Relaxed structures: Fm-3m NaH(100) on Fd-3m Si(100)

5 cells of NaH(100) on 4 of Si(100), with [031] along [011]; the film is strained by +2.1% and +2.1% in the plane and −0.6% along its normal. The learned potential PET-MAD placed the film on the substrate, for up to three pairs of terminations. DFT then relaxed up to 6 Å on each side of the interface, with the rest of the substrate held and the rest of the film rigid, and the same atoms of each slab alone.

The interface (48 H, 40 Na and 68 Si atoms), relaxed in r2SCAN+rVV10:
156
Lattice="7.6806 0 0 0 7.6806 0 0 0 56" pbc="T T F"
H 1.923 1.66 6.823
H 5.763 1.66 6.823
H 1.923 5.5 6.823
H 5.763 5.5 6.823
H 1.915 3.691 7.973
H 5.755 3.691 7.973
H 1.915 7.531 7.973
H 5.755 7.531 7.973
Si 1.92 2.223 8.197
Si 5.76 2.223 8.197
Si 1.92 6.063 8.197
Si 5.76 6.063 8.197
Si 3.839 1.895 9.488
Si 7.679 1.895 9.488
Si 3.839 5.736 9.488
Si 7.679 5.736 9.488
Si 0 3.818 10.845
Si 3.841 3.818 10.845
Si 0 7.658 10.845
Si 3.841 7.658 10.845
Si 1.92 0.002 12.201
Si 5.76 0.002 12.201
Si 1.92 3.842 12.201
Si 5.76 3.842 12.201
Si 1.92 1.92 13.555
Si 5.76 1.92 13.555
Si 1.92 5.76 13.555
Si 5.76 5.76 13.555
Si 0 1.92 14.913
Si 3.84 1.92 14.913
Si 0 5.76 14.913
Si 3.84 5.76 14.913
Si 0 0 16.271
Si 3.84 0 16.271
Si 0 3.84 16.271
Si 3.84 3.84 16.271
Si 1.92 0 17.629
Si 5.76 0 17.629
Si 1.92 3.84 17.629
Si 5.76 3.84 17.629
Si 1.92 1.92 18.986
Si 5.76 1.92 18.986
Si 1.92 5.76 18.986
Si 5.76 5.76 18.986
Si 0 1.92 20.344
Si 3.84 1.92 20.344
Si 0 5.76 20.344
Si 3.84 5.76 20.344
Si 0 0 21.702
Si 3.84 0 21.702
Si 0 3.84 21.702
Si 3.84 3.84 21.702
Si 1.92 0 23.06
Si 5.76 0 23.06
Si 1.92 3.84 23.06
Si 5.76 3.84 23.06
Si 1.92 1.92 24.417
Si 5.76 1.92 24.417
Si 1.92 5.76 24.417
Si 5.76 5.76 24.417
Si 7.677 1.914 25.727
Si 7.668 5.745 25.699
Si 3.851 1.918 25.856
Si 3.847 5.752 25.853
Si 0.041 3.841 27.034
Si 0.043 7.655 27.015
Si 3.833 3.836 27.283
Si 3.835 7.672 27.267
Si 5.875 3.89 28.546
Si 1.813 7.624 28.53
Si 5.879 7.62 28.517
Si 1.81 3.876 28.552
Si 6.826 1.906 29.328
Si 6.705 5.767 29.749
Si 1.407 1.897 29.826
Si 1.437 5.759 29.941
H 6.035 5.79 31.131
Na 3.757 6.853 32.048
Na 7.457 0.893 32.537
H 5.029 1.258 32.535
Na 5.647 3.541 32.531
Na 2.633 2.22 32.639
H 3.578 4.474 32.786
Na 1.326 5.149 32.787
H 0.208 3.163 32.899
H 1.808 7.623 32.916
H 7.21 0.606 35.043
Na 4.938 1.342 34.998
H 2.66 2.209 35.075
Na 0.309 2.965 35.114
H 5.72 3.739 35.077
Na 3.484 4.502 35.084
H 1.065 5.287 35.105
H 4.224 6.77 35.132
Na 1.9 7.566 35.101
Na 6.454 6.031 35.2
Na 7.252 0.646 37.471
H 4.948 1.414 37.471
Na 2.644 2.182 37.471
H 0.339 2.95 37.471
Na 5.716 3.718 37.471
H 3.412 4.486 37.471
Na 1.107 5.254 37.471
H 6.484 6.022 37.471
Na 4.18 6.79 37.471
H 1.876 7.558 37.471
H 7.252 0.646 39.838
Na 4.948 1.414 39.838
H 2.644 2.182 39.838
Na 0.339 2.95 39.838
H 5.716 3.718 39.838
Na 3.412 4.486 39.838
H 1.107 5.254 39.838
Na 6.484 6.022 39.838
H 4.18 6.79 39.838
Na 1.876 7.558 39.838
Na 7.252 0.646 42.204
H 4.948 1.414 42.204
Na 2.644 2.182 42.204
H 0.339 2.95 42.204
Na 5.716 3.718 42.204
H 3.412 4.486 42.204
Na 1.107 5.254 42.204
H 6.484 6.022 42.204
Na 4.18 6.79 42.204
H 1.876 7.558 42.204
H 7.252 0.646 44.57
Na 4.948 1.414 44.57
H 2.644 2.182 44.57
Na 0.339 2.95 44.57
H 5.716 3.718 44.57
Na 3.412 4.486 44.57
H 1.107 5.254 44.57
Na 6.484 6.022 44.57
H 4.18 6.79 44.57
Na 1.876 7.558 44.57
Na 7.262 0.654 46.93
H 4.947 1.419 46.926
Na 2.653 2.19 46.93
H 0.338 2.955 46.926
Na 5.726 3.726 46.93
H 3.411 4.491 46.926
Na 1.117 5.262 46.93
H 6.483 6.027 46.926
Na 4.189 6.798 46.93
H 1.875 7.563 46.926
H 7.246 0.648 49.306
Na 4.948 1.416 49.282
H 2.638 2.184 49.306
Na 0.34 2.952 49.282
H 5.71 3.72 49.306
Na 3.412 4.488 49.282
H 1.102 5.256 49.306
Na 6.485 6.024 49.282
H 4.174 6.793 49.306
Na 1.876 7.56 49.282

The strained slab of Fm-3m NaH(100) alone (40 H and 40 Na atoms), relaxed in r2SCAN+rVV10:
80
Lattice="7.6806 0 0 0 7.6806 0 0 0 30.24" pbc="T T F"
H 4.894 1.359 6.839
H 0.286 2.896 6.84
H 3.356 4.429 6.839
H 6.429 5.966 6.844
H 1.819 7.504 6.84
Na 7.208 0.59 6.862
Na 2.594 2.128 6.863
Na 5.668 3.663 6.858
Na 1.059 5.192 6.862
Na 4.137 6.734 6.855
H 7.199 0.591 9.218
Na 4.898 1.353 9.217
H 2.59 2.127 9.218
Na 0.289 2.891 9.22
H 5.663 3.662 9.217
Na 3.364 4.427 9.218
H 1.054 5.198 9.22
Na 6.434 5.963 9.22
H 4.125 6.734 9.216
Na 1.827 7.497 9.217
Na 7.203 0.585 11.566
H 4.899 1.353 11.566
Na 2.594 2.121 11.566
H 0.29 2.889 11.566
Na 5.667 3.657 11.566
H 3.362 4.425 11.566
Na 1.058 5.193 11.566
H 6.435 5.961 11.566
Na 4.13 6.729 11.566
H 1.826 7.497 11.566
H 7.203 0.585 13.933
Na 4.899 1.353 13.933
H 2.594 2.121 13.933
Na 0.29 2.889 13.933
H 5.667 3.657 13.933
Na 3.362 4.425 13.933
H 1.058 5.193 13.933
Na 6.435 5.961 13.933
H 4.13 6.729 13.933
Na 1.826 7.497 13.933
Na 7.203 0.585 16.299
H 4.899 1.353 16.299
Na 2.594 2.121 16.299
H 0.29 2.889 16.299
Na 5.667 3.657 16.299
H 3.362 4.425 16.299
Na 1.058 5.193 16.299
H 6.435 5.961 16.299
Na 4.13 6.729 16.299
H 1.826 7.497 16.299
H 7.203 0.585 18.665
Na 4.899 1.353 18.665
H 2.594 2.121 18.665
Na 0.29 2.889 18.665
H 5.667 3.657 18.665
Na 3.362 4.425 18.665
H 1.058 5.193 18.665
Na 6.435 5.961 18.665
H 4.13 6.729 18.665
Na 1.826 7.497 18.665
Na 7.212 0.592 21.025
H 4.898 1.357 21.021
Na 2.604 2.128 21.025
H 0.289 2.894 21.021
Na 5.676 3.665 21.025
H 3.362 4.43 21.021
Na 1.068 5.201 21.025
H 6.434 5.966 21.021
Na 4.14 6.737 21.025
H 1.825 7.502 21.021
H 7.197 0.587 23.401
Na 4.899 1.354 23.377
H 2.589 2.123 23.401
Na 0.291 2.891 23.377
H 5.661 3.659 23.401
Na 3.363 4.427 23.377
H 1.053 5.195 23.401
Na 6.435 5.963 23.377
H 4.125 6.731 23.401
Na 1.827 7.499 23.377
